Relaxed structures: Fm-3m Mg2Ge(110) on F-43m BP(110)

1 cell of Mg2Ge(110) on 2 of BP(110), with [1-10] along [001]; the film is strained by +0.9% and +0.9% in the plane and −0.4% along its normal. The learned potential PET-MAD placed the film on the substrate, for up to three pairs of terminations. DFT then relaxed up to 6 Å on each side of the interface, with the rest of the substrate held and the rest of the film rigid, and the same atoms of each slab alone.

The strained slab of Fm-3m Mg2Ge(110) alone (10 Ge and 20 Mg atoms), relaxed in r2SCAN+rVV10:
30
Lattice="0 4.527 0 -6.4021 0 0 0 0 33.6" pbc="T T F"
Ge -6.392 0.427 6.692
Mg -4.931 2.69 6.821
Mg -1.451 2.69 6.821
Ge -3.19 2.691 8.919
Mg -4.816 0.428 8.956
Mg -1.565 0.428 8.957
Ge -6.39 0.43 11.229
Mg -4.804 2.693 11.2
Mg -1.574 2.693 11.2
Mg -4.789 0.432 13.439
Mg -1.588 0.432 13.439
Ge -3.189 2.695 13.439
Ge -6.39 0.432 15.673
Mg -4.789 2.695 15.673
Mg -1.588 2.695 15.673
Mg -4.789 0.432 17.907
Mg -1.588 0.432 17.907
Ge -3.189 2.695 17.907
Ge -6.39 0.432 20.142
Mg -4.789 2.695 20.142
Mg -1.588 2.695 20.142
Mg -4.789 0.432 22.376
Mg -1.588 0.432 22.376
Ge -3.189 2.695 22.376
Mg -4.771 2.694 24.631
Mg -1.613 2.695 24.632
Ge -6.391 0.431 24.666
Mg -4.652 0.427 26.767
Mg -1.734 0.429 26.767
Ge -3.191 2.689 26.86
